Relaxed structures: amorphous SiO2/HfO2 with an oxide layer of 75% Cs and 25% P

Each slab has the added oxide between SiO2 below and HfO2 above. Learned potentials melted, quenched and relaxed it. DFT then relaxed only its middle, for up to 12 steps.

A slab (Cs6Hf24O104P2Si24), relaxed in r2SCAN:
160
Lattice="10.5 0 0 0 10.5 0 0 0 31" pbc="T T F"
O 6.974 1.133 5.437
O 4.211 0.313 5.618
O 9.504 0.503 5.627
O 8.792 3.213 5.627
O 1.548 0.157 5.662
Si 8.408 1.641 6.026
O 10.424 8.464 6.155
Si 5.689 0.572 6.288
Si 2.854 0.858 6.334
O 9.564 5.928 6.275
Si 0.152 10.073 6.321
O 3.076 2.492 6.409
Si 8.686 4.574 6.572
O 7.142 5.053 6.554
O 6.045 9.573 6.782
Si 9.586 7.378 7.052
O 4.683 4.481 7.171
O 8.088 7.968 7.152
O 5.433 1.809 7.325
Si 4.251 2.934 7.47
Si 5.97 5.375 7.618
O 8.391 1.663 7.661
O 5.741 6.997 7.697
Si 6.633 8.383 7.695
O 2.651 0.529 7.944
O 0.504 2.255 7.999
O 0.215 10.229 7.956
O 9.149 4.119 8.066
Si 9.465 2.589 8.463
Si 1.196 0.878 8.578
O 10.138 7.206 8.586
O 3.826 2.789 9.01
O 6.43 4.784 9.054
O 6.766 9.087 9.137
O 9.372 2.287 10.047
Si 10.107 7.249 10.149
O 1.05 0.644 10.2
Si 3.916 3.29 10.521
O 10.368 8.779 10.48
O 4.349 9.189 10.46
Si 5.956 9.498 10.487
O 2.812 4.479 10.61
O 8.603 6.91 10.594
Si 6.647 4.734 10.696
O 0.685 6.197 10.731
O 6.273 0.502 11.023
O 5.363 3.8 11.079
O 8.147 4.235 11.051
O 3.109 6.973 11.326
Si 0.601 9.961 11.255
O 3.562 1.961 11.373
Si 2.097 5.714 11.36
Si 9.062 2.967 11.493
Si 3.39 8.542 11.613
O 6.56 8.516 11.578
O 6.561 6.031 11.703
Si 7.583 7.323 11.772
O 1.997 9.328 11.772
O 10.469 3.234 12.314
O 7.982 2.117 12.354
Si 6.75 1.069 12.495
O 10.051 10.254 12.489
O 1.729 5.176 12.843
Si 3.757 1.76 12.966
O 8.533 7.927 12.975
O 4.15 8.65 13.044
O 5.408 1.752 13.201
O 7.458 10.378 13.333
Si 1.178 3.729 13.421
O 2.618 2.827 13.522
Si 8.853 9.526 13.488
O 3.236 0.389 13.643
P 3.708 9.483 14.337
Cs 0.333 6.899 14.757
O 0.592 3.867 14.872
O 2.455 8.895 14.899
O 9.362 9.458 14.972
O 4.904 9.729 15.16
Cs 0.885 0.94 15.391
Cs 6.624 9.049 17.267
Cs 3.465 3.792 17.629
Cs 9.404 4.119 17.605
O 3.319 9.568 17.724
Cs 0.258 8.872 17.788
O 8.746 6.72 18.441
O 4.692 1.122 18.486
O 2.097 1.188 18.46
P 3.379 0.283 18.553
O 3.345 10.489 20.128
O 0.191 5.306 20.178
O 6.731 5.38 20.232
O 7.022 0.145 20.272
O 10.312 0.12 20.276
O 6.965 2.627 20.335
O 10.355 2.607 20.312
O 3.426 5.333 20.278
Hf 8.59 6.655 20.312
O 6.788 7.89 20.345
O 0.019 7.833 20.424
O 3.409 7.814 20.421
O 3.416 2.534 20.455
Hf 1.556 1.38 20.617
Hf 5.28 1.387 20.59
Hf 8.662 1.32 20.812
Hf 1.69 6.538 20.809
Hf 5.143 6.566 20.793
Hf 10.427 4.049 21.801
Hf 6.93 4.056 21.817
O 8.691 5.129 21.83
Hf 6.932 9.241 21.843
Hf 3.426 3.966 21.878
Hf 3.399 9.218 21.871
Hf 10.384 9.227 21.863
O 1.682 10.404 22.004
O 5.12 10.403 21.955
O 1.699 5.16 22.239
O 5.147 5.16 22.212
O 8.637 7.929 22.235
O 8.66 10.433 22.224
O 1.614 2.632 22.271
O 5.213 2.634 22.274
O 8.67 2.654 22.337
O 1.679 7.895 22.365
O 5.16 7.896 22.353
O 3.409 3.796 23.992
O 6.92 3.794 23.995
O 10.417 3.796 23.995
O 3.412 9.044 23.987
O 6.921 9.044 23.989
O 10.415 9.045 23.988
O 3.411 1.267 24.187
O 6.917 1.266 24.184
O 10.413 1.268 24.189
O 3.415 6.516 24.187
O 6.913 6.515 24.183
O 10.412 6.515 24.188
Hf 1.662 2.383 24.478
Hf 5.164 2.381 24.471
Hf 8.665 2.385 24.476
Hf 1.662 7.63 24.469
Hf 5.165 7.631 24.472
Hf 8.664 7.632 24.47
Hf 3.412 5.045 25.579
Hf 6.913 5.047 25.578
Hf 10.413 5.045 25.581
Hf 3.412 10.292 25.574
Hf 6.915 10.296 25.574
Hf 10.413 10.292 25.575
O 5.16 3.75 25.942
O 1.666 8.995 25.944
O 5.165 8.999 25.942
O 8.667 8.999 25.945
O 1.662 0.938 26.004
O 5.164 0.94 25.996
O 8.663 0.942 26.003
O 1.665 3.749 25.954
O 8.668 3.75 25.953
O 1.662 6.192 26.002
O 5.165 6.192 26.004
O 8.659 6.194 26.001

A slab (Cs6Hf24O104P2Si24), relaxed in r2SCAN:
160
Lattice="10.5 0 0 0 10.5 0 0 0 31" pbc="T T F"
O 3.003 5.303 5.449
O 2.218 7.992 5.482
O 0.328 6.162 5.682
O 0.389 10.054 5.719
O 3.007 0.001 6.012
O 3.948 2.685 6.003
Si 1.937 6.441 5.987
O 8.006 0.011 6.14
O 5.602 4.932 6.229
O 9.13 8.247 6.208
Si 1.809 9.397 6.244
Si 4.059 4.326 6.295
O 8.254 5.712 6.447
Si 9.46 9.825 6.503
Si 9.542 6.713 6.56
Si 3.913 1.186 6.721
O 5.473 0.71 6.877
Si 6.841 5.403 7.226
Si 6.946 0.243 7.383
O 2.064 6.485 7.612
O 3.537 4.511 7.775
O 1.465 8.93 7.807
O 6.519 6.773 8.049
O 9.767 10.467 7.993
O 10.076 6.903 8.086
O 3.166 1.264 8.167
O 7.665 1.368 8.334
O 7.048 4.171 8.281
O 6.835 9.361 8.253
Si 1.074 7.456 8.447
Si 9.141 1.09 9.009
Si 6.793 7.977 9.108
O 10.055 2.446 9.245
Si 3.449 4.211 9.321
Si 3.029 0.557 9.601
O 2.077 3.399 9.586
O 4.842 3.461 9.602
O 3.579 9.53 9.638
Si 6.393 3.848 9.728
O 1.163 7.295 10.042
O 8.082 7.749 10.081
Si 0.575 3.314 10.204
O 3.477 5.572 10.178
O 5.599 8.061 10.193
O 1.577 0.556 10.341
O 8.923 0.38 10.433
O 0.068 4.84 10.45
O 4.022 1.391 10.56
O 6.511 5.214 10.588
O 7.041 2.673 10.65
Si 4.377 8.833 10.872
Si 0.588 6.227 11.15
O 0.743 2.615 11.667
Si 3.414 6.159 11.681
Si 8.375 7.648 11.694
O 3.501 7.762 11.678
Si 1.27 1.08 11.881
O 9.828 6.918 11.891
Si 8.949 0.175 12.037
O 4.781 9.931 12.01
Si 4.226 0.962 12.092
Si 6.342 5.41 12.19
O 1.858 5.869 12.151
Si 6.859 2.468 12.264
O 8.404 9.16 12.316
O 0.008 0.292 12.502
O 4.727 5.602 12.505
O 7.258 6.728 12.489
O 2.696 1.02 12.712
O 8 1.373 12.682
O 5.389 1.887 12.72
O 6.898 4.006 12.879
Cs 10.376 3.472 15.246
O 0.844 9.69 15.269
Cs 3.671 9.748 15.514
O 9.606 0.865 16.107
O 1.572 1.425 16.206
P 0.491 0.253 16.306
O 3.857 3.459 16.614
Cs 3.243 6.102 16.557
Cs 6.429 1.839 16.781
O 6.481 7.055 16.842
Cs 9.506 7.819 16.872
O 4.098 0.839 17.738
Hf 2.703 2.416 17.653
O 0.681 10.122 17.708
O 1.103 3.998 17.78
O 4.861 8.617 18.001
P 6.007 7.619 18.149
Cs 8.069 4.645 18.326
O 7.11 8.315 19.003
O 5.67 6.424 19.152
O 5.829 3.406 19.348
O 10.127 6.14 19.344
Hf 4.212 10.252 19.442
O 2.372 1.037 19.486
O 2.966 3.52 19.499
O 2.836 6.096 19.52
O 2.598 8.974 19.479
O 6.294 0.538 19.567
O 9.588 0.887 19.633
Hf 1.157 4.895 19.586
O 9.67 8.82 19.59
Hf 0.852 10.048 19.832
Hf 4.5 4.704 20.022
Hf 8.04 10.031 20.03
O 0.759 3.332 20.826
O 7.991 3.221 20.856
O 4.683 8.598 20.865
Hf 6.213 2.19 20.958
Hf 9.785 7.286 21.01
Hf 2.792 7.555 20.997
Hf 2.662 2.198 21.12
Hf 6.346 7.394 21.129
Hf 9.61 2.191 21.154
O 4.305 0.848 21.284
O 0.986 8.553 21.285
O 7.973 6.137 21.431
O 4.484 3.373 21.52
O 1.039 6.039 21.508
O 4.575 6.098 21.543
O 7.884 8.681 21.456
O 0.969 0.822 21.563
O 7.927 0.819 21.604
O 2.72 1.966 23.191
O 6.216 1.967 23.188
O 9.718 1.968 23.188
O 2.72 7.214 23.175
O 6.223 7.217 23.174
O 9.726 7.214 23.172
O 2.723 4.684 23.374
O 6.221 4.688 23.367
O 9.722 4.687 23.372
O 2.721 9.939 23.379
O 6.22 9.941 23.382
O 9.723 9.941 23.376
Hf 0.971 0.555 23.67
Hf 4.47 0.556 23.675
Hf 7.972 0.556 23.672
Hf 0.973 5.802 23.655
Hf 4.472 5.803 23.653
Hf 7.972 5.805 23.653
Hf 2.722 3.22 24.773
Hf 6.221 3.223 24.768
Hf 9.72 3.22 24.77
Hf 2.721 8.463 24.762
Hf 6.222 8.465 24.764
Hf 9.723 8.463 24.76
O 0.967 1.921 25.145
O 4.473 1.924 25.148
O 7.969 1.926 25.144
O 0.971 7.166 25.13
O 4.475 7.171 25.126
O 7.974 7.172 25.126
O 0.972 4.364 25.188
O 4.473 4.369 25.189
O 7.968 4.37 25.187
O 0.971 9.608 25.192
O 4.468 9.612 25.197
O 7.974 9.612 25.192

A slab (Cs6Hf24O104P2Si24), relaxed in r2SCAN:
160
Lattice="10.5 0 0 0 10.5 0 0 0 30" pbc="T T F"
O 2.867 2.865 5.126
O 5.545 3.432 5.093
O 0.218 3.483 5.088
O 0.972 0.906 5.225
O 7.656 1.917 5.162
O 0.403 8.743 5.282
O 8.999 10.304 5.281
O 10.279 6.094 5.399
O 8.203 4.44 5.497
Si 1.363 2.436 5.615
Si 7.058 3.302 5.71
Si 9.795 4.607 5.849
O 2.228 7.192 5.811
Si 0.024 10.211 5.803
Si 7.805 0.562 6.026
Si 4.264 2.882 5.973
Si 0.621 7.326 6.022
O 6.435 10.212 6.022
O 4.045 9.175 6.272
O 4.459 1.349 6.501
Si 3.308 7.849 6.82
Si 5.028 10.358 6.805
O 4.31 6.599 7.11
O 1.403 2.57 7.237
O 4.238 3.925 7.23
O 6.815 3.069 7.281
O 0.079 10.281 7.44
O 10.083 4.404 7.46
O 8.265 0.832 7.572
O 2.075 5.135 7.642
O 0.199 7.421 7.606
Si 3.682 5.298 7.864
Si 1.043 3.939 8.036
O 2.537 8.238 8.209
O 5.268 10.115 8.384
Si 9.358 0.05 8.493
Si 6.473 3.22 8.812
Si 1.136 7.766 8.887
O 8.655 9.139 8.905
O 6.522 4.798 9.158
O 5.074 2.544 9.296
O 3.933 5.604 9.438
O 1.213 3.58 9.578
O 7.606 2.506 9.722
O 9.837 0.887 9.794
O 1.253 6.466 9.862
Si 5.192 9.655 9.931
O 7.796 6.852 9.978
O 0.638 8.895 9.953
O 4.448 8.226 10.068
Si 7.975 8.45 10.199
Si 6.989 5.554 10.511
O 6.666 9.339 10.528
Si 4.332 6.695 10.593
O 4.511 0.399 10.749
Si 4.668 2.034 10.784
Si 1.729 3.358 11.093
O 3.269 2.78 11.192
Si 7.51 2.786 11.319
O 5.693 6.154 11.278
Si 10.065 1.193 11.385
O 7.712 4.426 11.467
Si 1.623 6.347 11.451
O 8.944 8.527 11.479
Si 0.033 8.799 11.488
O 0.742 2.244 11.691
O 3.175 6.705 11.704
O 5.958 2.413 11.752
O 1.476 4.779 11.86
O 8.667 1.849 11.973
O 0.099 10.312 12.085
O 0.759 7.521 12.2
Cs 2.828 0.208 13.866
Cs 7.768 9.546 14.945
O 4.666 8.715 15.239
O 3.586 2.093 15.816
O 10.233 9.031 15.783
O 1.11 1.794 16.031
Cs 4.712 5.379 15.993
O 2.385 9.308 16.186
P 3.855 8.955 16.524
Cs 1.083 6.457 16.608
Cs 6.293 1.746 16.676
P 2.418 2.152 16.794
Hf 0.391 10.347 16.997
O 9.11 0.664 17.207
O 3.841 7.617 17.343
O 4.471 10.112 17.334
O 2.538 3.537 17.513
Cs 8.225 7.36 17.887
O 2.322 1.099 17.954
O 10.37 9.587 18.861
O 9.961 5.362 19.032
O 4.961 5.557 19.049
O 7.431 9.615 18.951
O 4.64 2.189 19.128
O 7.576 2.271 19.052
O 2.379 9.048 19.129
O 10.221 2.203 19.244
O 2.325 5.726 19.165
Hf 3.713 0.168 19.326
Hf 8.784 0.502 19.293
Hf 3.561 4.015 19.399
Hf 3.533 7.399 19.528
Hf 8.984 3.759 19.618
O 4.872 8.997 19.554
O 2.063 3.658 20.618
Hf 0.79 5.789 20.645
O 7.193 7.358 20.558
Hf 0.887 9.122 20.622
O 2.159 0.48 20.684
Hf 6.139 2.193 20.654
O 7.32 4.125 20.698
Hf 6.457 9.262 20.691
Hf 0.938 2.018 20.819
Hf 6.093 5.759 20.782
O 7.422 0.603 20.98
O 2.045 7.417 20.958
O 10.067 0.338 21.139
O 4.876 0.496 21.086
O 4.758 3.899 21.138
O 10.108 7.43 21.075
O 10.076 3.91 21.239
O 4.626 7.128 21.237
O 0.691 2.149 22.823
O 5.94 2.148 22.821
O 0.693 5.65 22.824
O 5.942 5.65 22.823
O 0.692 9.149 22.823
O 5.942 9.148 22.824
O 3.413 2.147 23.018
O 8.664 2.147 23.017
O 3.413 5.645 23.018
O 8.664 5.646 23.019
O 3.414 9.144 23.019
O 8.663 9.146 23.019
Hf 4.527 0.396 23.306
Hf 9.777 0.396 23.305
Hf 4.527 3.896 23.306
Hf 9.779 3.895 23.307
Hf 4.528 7.396 23.308
Hf 9.778 7.397 23.307
Hf 1.941 2.145 24.407
Hf 7.191 2.144 24.407
Hf 1.942 5.644 24.409
Hf 7.192 5.644 24.408
Hf 1.942 9.143 24.408
Hf 7.192 9.144 24.407
O 0.646 0.398 24.78
O 3.087 0.394 24.829
O 5.895 0.4 24.779
O 8.337 0.394 24.829
O 0.645 3.898 24.781
O 3.087 3.894 24.832
O 5.896 3.898 24.779
O 8.338 3.894 24.831
O 0.645 7.4 24.783
O 3.086 7.392 24.831
O 5.895 7.399 24.782
O 8.336 7.394 24.831

A slab (Cs6Hf24O104P2Si24), relaxed in r2SCAN:
160
Lattice="10.5 0 0 0 10.5 0 0 0 30" pbc="T T F"
O 1.528 5.65 5.032
O 10.086 7.745 5.131
O 2.357 2.89 5.233
O 7.409 8.107 5.22
O 4.692 8.739 5.173
O 2.846 0.21 5.281
O 0.362 1.265 5.307
O 3.949 4.829 5.657
Si 0.961 7.053 5.713
O 2.122 8.178 5.652
O 8.904 10.155 5.701
Si 1.901 1.433 5.795
Si 2.369 4.428 5.787
O 8.444 2.309 5.933
O 6.804 4.389 5.946
Si 8.849 8.543 5.853
Si 3.306 9.261 5.879
Si 5.981 8.136 5.983
Si 9.491 1.085 6.153
Si 5.364 5.053 6.427
O 5.612 6.641 6.466
Si 8.04 3.655 6.756
O 9.398 4.539 7.008
O 1.598 4.3 7.242
O 0.579 6.617 7.231
O 6.166 9.104 7.291
O 1.927 1.31 7.428
O 8.875 8.168 7.427
O 3.611 9.394 7.479
O 9.86 1.13 7.74
Si 0.256 5.11 7.746
O 5.057 4.369 7.858
O 7.438 3.297 8.233
Si 4.966 9.235 8.37
Si 0.757 1.27 8.544
Si 6.051 3.632 8.975
Si 8.819 8.528 9.034
O 4.653 7.837 9.165
O 0.141 5.091 9.339
O 5.049 10.405 9.417
O 1.14 0.003 9.492
O 0.632 2.54 9.561
O 9.978 7.574 9.574
O 7.342 8.303 9.727
O 5.765 2.242 9.764
O 9.203 9.936 9.799
O 6.155 4.696 10.168
Si 10.163 6.209 10.392
Si 5.548 0.872 10.593
Si 4.179 7.606 10.69
Si 0.065 10.224 10.674
O 8.657 5.844 10.887
O 2.735 8.208 11.012
Si 0.666 2.548 11.203
O 4.182 6.062 11.16
Si 6.869 8.794 11.22
O 6.769 10.455 11.315
Si 5.333 4.992 11.52
O 0.755 6.488 11.536
O 10.461 1.104 11.568
O 2.211 2.654 11.643
O 5.352 8.341 11.569
O 4.435 1.178 11.711
O 0.416 9.087 11.736
O 10.282 3.731 11.938
Si 1.497 7.869 12.059
O 4.607 3.74 12.205
Si 7.965 6.244 12.285
O 7.8 7.92 12.299
Si 3.616 2.432 12.462
O 6.474 5.635 12.502
P 9.659 4.037 13.416
O 8.996 5.544 13.354
O 1.942 7.845 13.549
O 8.547 3.078 13.659
O 3.439 2.127 13.983
Cs 9.156 0.054 14.112
Cs 4.098 9.667 14.059
O 0.264 4.129 14.406
Cs 5.941 2.977 15.29
Cs 2.675 5.773 15.304
Cs 1.705 2.062 16.496
O 9.542 0.823 16.734
Cs 8.917 4.783 16.93
O 5.897 5.455 16.914
O 3.705 10.451 16.885
O 2.508 8.192 17.267
O 5.033 8.336 17.263
P 3.718 9.116 17.524
O 6.99 1.956 17.828
Hf 8.626 0.939 18.331
Hf 5.584 6.632 18.277
O 3.602 6.243 18.844
O 7.544 6.907 18.991
O 0.255 6.568 19.075
O 3.608 9.214 19.123
O 8.004 9.625 19.057
O 4.348 3.579 19.218
O 0.469 8.968 19.223
O 0.677 3.919 19.264
Hf 2.107 7.554 19.346
O 7.505 4.203 19.387
Hf 6.149 2.7 19.495
Hf 9.169 7.844 19.581
O 10.262 1.048 19.702
O 5.362 0.901 20.255
O 7.766 1.561 20.366
O 5.518 6.216 20.45
Hf 0.72 2.562 20.601
Hf 3.9 4.913 20.585
O 2.155 0.943 20.806
Hf 0.352 5.338 20.77
Hf 7.274 5.397 20.842
Hf 0.598 10.067 20.816
O 2.152 6.224 20.885
Hf 3.904 10.28 20.874
Hf 7.213 10.288 20.85
O 9.117 6.435 21.067
O 2.24 8.862 21.242
O 9.182 9.168 21.278
O 2.221 3.717 21.372
O 9.657 3.656 21.36
O 5.787 3.831 21.36
O 5.615 9.108 21.351
O 0.49 4.987 22.963
O 3.989 4.988 22.96
O 7.488 4.99 22.962
O 0.487 10.239 22.963
O 3.988 10.238 22.965
O 7.49 10.24 22.965
O 0.493 2.462 23.159
O 3.991 2.461 23.16
O 7.49 2.463 23.158
O 0.495 7.712 23.161
O 3.991 7.711 23.161
O 7.491 7.713 23.159
Hf 2.241 3.576 23.447
Hf 5.741 3.576 23.446
Hf 9.242 3.576 23.445
Hf 5.741 8.827 23.45
Hf 9.243 8.826 23.448
Hf 2.243 8.826 23.45
Hf 0.491 0.99 24.548
Hf 3.991 0.991 24.549
Hf 7.491 0.991 24.548
Hf 0.492 6.24 24.547
Hf 3.991 6.238 24.547
Hf 7.49 6.24 24.547
O 2.243 4.947 24.917
O 5.739 4.947 24.917
O 9.24 4.944 24.917
O 2.239 10.198 24.92
O 5.741 10.198 24.92
O 9.241 10.194 24.92
O 2.241 2.139 24.977
O 5.742 2.138 24.974
O 9.241 2.136 24.971
O 2.242 7.388 24.979
O 5.741 7.387 24.975
O 9.242 7.384 24.971

A slab (Cs6Hf24O104P2Si24), relaxed in r2SCAN:
160
Lattice="10.5 0 0 0 10.5 0 0 0 31" pbc="T T F"
O 2.196 9.582 5.489
O 3.457 1.497 5.629
O 4.907 9.695 5.648
O 2.229 6.995 5.774
O 3.56 4.339 5.872
O 10.252 8.343 6.005
Si 3.481 10.419 6.06
Si 1.383 8.343 6.208
O 7.583 8.795 6.26
Si 2.72 5.62 6.538
Si 3.714 2.834 6.559
Si 6.082 9.27 6.724
O 9.355 0.16 6.845
O 10.402 2.577 6.769
O 1.267 4.969 6.859
Si 9.071 9.065 6.916
O 5.261 2.635 7.079
O 6.335 0.138 7.54
Si 0.986 3.529 7.533
Si 9.438 1.567 7.625
O 5.471 8.047 7.588
O 2.467 2.821 7.656
O 3.37 10.364 7.7
O 7.912 2.169 7.778
O 3.667 6.087 7.785
O 1.453 8.596 7.814
Si 6.341 1.71 7.895
O 9.073 8.654 8.504
Si 4.519 7.212 8.597
Si 2.511 9.425 8.718
O 0.241 3.894 8.907
O 10.253 1.353 9.019
O 9.43 6.233 9.245
O 3.45 8.221 9.308
O 5.655 1.9 9.38
O 5.304 6.439 9.751
Si 8.999 7.655 9.76
O 1.701 10.221 9.846
Si 9.848 4.808 9.856
O 8.529 3.911 10.077
Si 0.713 0.965 10.273
O 7.499 7.6 10.258
O 1.743 2.111 10.822
Si 5.231 2.411 10.871
Si 6.295 6.759 11.029
O 9.975 7.883 11.095
O 0.037 5.294 11.258
O 4.556 3.808 11.381
Si 7.65 3.901 11.437
O 10.273 0.576 11.531
O 4.189 1.288 11.479
O 6.738 2.568 11.479
O 6.884 5.304 11.517
Cs 7.41 10.218 11.54
Si 2.723 1.76 12.11
Si 10.175 6.628 12.125
O 5.76 7.69 12.152
O 8.73 3.659 12.584
Cs 3.094 8.143 12.68
O 1.938 0.594 12.936
Si 0.274 0.502 13.137
Si 4.283 3.991 13.057
O 2.965 2.962 13.157
O 8.881 6.463 13.172
O 0.706 6.565 13.432
O 3.965 5.376 13.687
O 10.334 1.959 13.84
O 6.444 0.629 13.923
O 5.508 3.223 13.887
O 10.251 9.764 13.908
Si 9.239 3.131 13.998
Si 9.932 6.057 14.384
Si 6.42 2.039 14.565
O 9.969 4.459 14.658
Cs 6.726 8.336 14.768
O 7.938 2.709 14.859
O 9.732 6.882 15.754
Cs 2.263 4.287 16.013
O 5.846 2.014 16.155
Cs 9.675 10.046 16.799
Cs 6.705 4.75 16.919
O 6.517 10.175 16.97
P 9.753 6.425 17.35
P 6.239 1.072 17.362
O 9.758 4.944 17.354
O 0.523 7.127 17.874
O 8.433 7.084 17.855
O 7.498 1.722 18.033
O 5.034 1.258 18.313
O 9.823 0.884 19.722
O 2.645 3.341 19.747
O 6.122 6.015 19.665
O 2.782 6.078 19.698
O 2.564 0.856 19.778
O 9.774 3.371 19.842
O 6.159 8.535 19.794
O 2.752 8.554 19.791
O 9.677 8.618 19.791
Hf 8.123 2.172 19.942
O 6.183 3.132 19.888
O 9.706 6.134 19.914
Hf 4.285 2.089 20.007
Hf 7.962 7.247 19.988
Hf 0.975 7.257 19.996
Hf 4.446 7.227 20.177
Hf 0.947 2.022 20.265
O 7.731 0.544 21.067
O 4.61 0.52 21.219
Hf 2.675 9.912 21.247
Hf 9.683 9.928 21.238
Hf 6.194 4.635 21.284
Hf 2.708 4.712 21.289
Hf 9.7 4.739 21.346
Hf 6.203 9.761 21.351
O 1.014 5.837 21.519
O 7.875 5.816 21.493
O 4.466 5.821 21.611
O 0.927 0.57 21.658
O 4.385 3.281 21.745
O 7.985 3.291 21.745
O 7.96 8.54 21.744
O 0.948 8.561 21.683
O 0.98 3.318 21.811
O 4.429 8.521 21.784
O 2.697 4.442 23.44
O 6.199 4.444 23.439
O 9.697 4.444 23.439
O 2.694 9.691 23.42
O 6.196 9.692 23.423
O 9.697 9.692 23.421
O 2.702 1.918 23.629
O 6.201 1.92 23.631
O 9.699 1.921 23.63
O 2.699 7.166 23.624
O 6.198 7.165 23.622
O 9.698 7.165 23.622
Hf 0.951 3.035 23.925
Hf 4.45 3.034 23.926
Hf 7.949 3.036 23.925
Hf 0.948 8.283 23.905
Hf 4.449 8.283 23.905
Hf 7.949 8.281 23.906
Hf 2.7 0.444 25.008
Hf 6.2 0.446 25.01
Hf 9.699 0.446 25.009
Hf 2.698 5.703 25.019
Hf 6.198 5.702 25.02
Hf 9.698 5.702 25.018
O 0.95 1.596 25.445
O 4.452 1.595 25.448
O 7.95 1.595 25.447
O 0.946 4.41 25.394
O 4.448 4.411 25.394
O 7.947 4.41 25.395
O 0.947 6.852 25.439
O 4.448 6.853 25.441
O 7.948 6.851 25.441
O 0.95 9.657 25.374
O 4.447 9.657 25.372
O 7.951 9.655 25.373

A slab (Cs6Hf24O104P2Si24), relaxed in r2SCAN:
160
Lattice="10.5 0 0 0 10.5 0 0 0 30" pbc="T T F"
O 2.8 1.732 5.041
O 3.78 4.45 5.134
O 2.109 9.531 5.274
O 5.702 6.305 5.389
O 2.849 6.98 5.466
Si 3.501 2.99 5.823
Si 4.111 5.93 5.785
O 8.087 7.658 5.86
Si 2.239 0.499 5.972
Si 1.842 8.138 6.115
O 0.204 7.961 6.172
O 4.866 2.257 6.314
O 8.111 5.045 6.262
Si 7.133 6.383 6.261
O 0.777 1.049 6.399
O 9.102 10.183 6.377
Si 9.228 8.556 6.629
O 8.94 2.442 6.687
Si 9.775 1.052 6.986
O 2.535 3.349 7.088
O 3.264 0.193 7.253
Si 8.142 3.76 7.287
O 4.159 5.885 7.409
O 6.579 3.515 7.565
O 2.259 8.384 7.684
Si 5.511 2.351 7.788
O 6.653 6.576 7.804
O 4.837 8.443 7.818
Si 3.508 9.333 8.147
O 8.918 8.432 8.22
Si 5.133 6.892 8.252
O 6.283 1.079 8.434
O 9.939 0.973 8.606
Si 2.794 3.078 8.657
O 8.663 4.085 8.798
O 4.367 2.756 8.857
O 1.781 1.923 9.135
Si 8.197 8.862 9.623
O 2.426 4.331 9.701
O 3.865 9.529 9.729
O 4.864 6.45 9.759
O 6.583 8.494 9.784
Si 6.893 0.927 9.947
Si 0.402 1.402 9.872
O 8.143 10.447 9.872
Si 8.616 3.434 10.254
O 7.362 2.373 10.495
O 10.013 2.686 10.566
Cs 1.427 8.017 10.591
Si 5.28 9.166 10.552
O 9.067 8.246 10.828
O 5.802 0.175 10.947
O 0.664 0.269 10.906
O 8.19 4.766 11.056
Si 2.299 4.482 11.368
Si 4.778 6.409 11.376
O 3.343 5.776 11.732
O 4.855 8.064 11.702
O 0.798 5.148 11.822
O 5.982 5.523 12.037
O 2.575 3.189 12.178
Si 7.615 5.616 12.294
Si 8.965 8.222 12.492
O 7.672 7.2 12.605
O 10.266 7.273 12.941
Cs 5.101 2.333 13.081
Si 10.43 5.659 13.094
O 8.864 5.099 13.326
Cs 0.291 1.576 13.397
O 8.845 9.493 13.371
O 0.666 5.299 14.485
O 5.644 4.792 14.65
O 3.228 5.449 15.076
O 6.948 2.178 15.369
Cs 6.373 8.457 15.433
P 4.574 4.842 15.669
Si 1.719 5.305 15.729
Cs 0.179 9.085 15.852
O 4.112 3.352 16.079
Cs 8.603 4.284 16.191
O 1.633 3.848 16.447
O 1.963 1.301 16.628
P 6.85 1.397 16.628
O 8.114 0.494 16.816
O 5.493 0.646 16.777
Si 2.74 2.697 16.805
O 1.372 6.435 16.779
O 4.965 5.713 16.853
O 6.903 2.226 18.006
O 3.254 2.433 18.357
O 10.254 2.191 18.564
O 3.295 7.495 18.603
O 6.82 7.471 18.59
O 10.115 7.489 18.63
O 10.333 10.188 18.585
O 3.197 5.018 18.734
O 6.859 4.974 18.739
O 10.171 4.991 18.729
O 3.267 10.31 18.697
Hf 1.467 0.982 18.823
Hf 4.997 0.863 18.869
Hf 8.618 0.9 18.873
Hf 4.977 6.249 18.91
Hf 1.484 6.298 18.872
O 6.748 10.319 18.937
Hf 8.499 6.31 19.18
O 5.074 2.456 20.122
Hf 10.267 3.57 20.13
O 8.398 2.449 20.225
Hf 6.763 3.633 20.185
Hf 3.244 3.659 20.163
Hf 3.252 8.84 20.154
Hf 6.731 8.802 20.221
Hf 10.275 8.854 20.177
O 1.577 2.428 20.276
O 1.494 7.699 20.362
O 5.017 7.691 20.405
O 1.48 4.952 20.604
O 5.001 4.977 20.604
O 8.486 7.699 20.592
O 1.484 10.231 20.577
O 4.941 10.215 20.634
O 8.634 10.233 20.596
O 8.514 4.949 20.702
O 3.257 3.819 22.297
O 6.757 3.818 22.298
O 10.256 3.82 22.3
O 3.257 9.068 22.297
O 6.756 9.069 22.298
O 10.255 9.07 22.296
O 3.257 1.095 22.493
O 6.757 1.096 22.495
O 10.257 1.096 22.494
O 3.257 6.346 22.495
O 6.758 6.345 22.494
O 10.258 6.348 22.491
Hf 1.506 5.234 22.782
Hf 5.007 5.233 22.782
Hf 8.508 5.233 22.782
Hf 1.506 10.483 22.779
Hf 5.007 10.483 22.782
Hf 8.506 10.484 22.781
Hf 3.257 2.569 23.88
Hf 6.757 2.57 23.882
Hf 10.257 2.569 23.882
Hf 3.257 7.819 23.882
Hf 6.758 7.818 23.881
Hf 10.257 7.818 23.88
O 1.506 1.423 24.305
O 5.007 1.423 24.306
O 8.507 1.425 24.307
O 1.51 3.864 24.254
O 5.003 3.864 24.255
O 8.504 3.865 24.256
O 1.506 6.673 24.307
O 5.008 6.673 24.306
O 8.509 6.673 24.307
O 1.505 9.114 24.253
O 5.006 9.113 24.255
O 8.506 9.114 24.254
